Relaxed crystal structures

Sr3CaTi4O12 (C2), relaxed in r2SCAN:
{"group": "C2", "cell": {"a": 9.505, "b": 5.522, "c": 9.495, "beta": 109.28}, "sites": [["Sr", "2a", 0, 0, 0], ["Sr", "4c", 0.2499, 1.0025, 0.7498], ["Ca", "2b", 0, 0.4925, 0.5], ["Ti", "4c", 0.1251, 0.4971, 0.873], ["Ti", "4c", 0.1259, 0.9956, 0.3763], ["O", "2a", 0, 0.4681, 0], ["O", "2b", 0, 0.9411, 0.5], ["O", "4c", 0.0133, 0.2571, 0.7363], ["O", "4c", 0.0134, 0.7553, 0.2415], ["O", "4c", 0.2271, 0.2718, 0.5088], ["O", "4c", 0.2398, 0.761, 0.0085], ["O", "4c", 0.25, 0.5491, 0.7489]]}

BaSr7Ti8O24 (Pm-3m), relaxed in r2SCAN:
{"group": "Pm-3m", "cell": {"a": 7.836}, "sites": [["Ba", "1a", 0, 0, 0], ["Sr", "1b", 0.5, 0.5, 0.5], ["Sr", "3c", 0, 0.5, 0.5], ["Sr", "3d", 0.5, 0, 0], ["Ti", "8g", 0.2513, 0.2513, 0.2513], ["O", "12i", 0, 0.2532, 0.2532], ["O", "12j", 0.5, 0.2513, 0.2513]]}
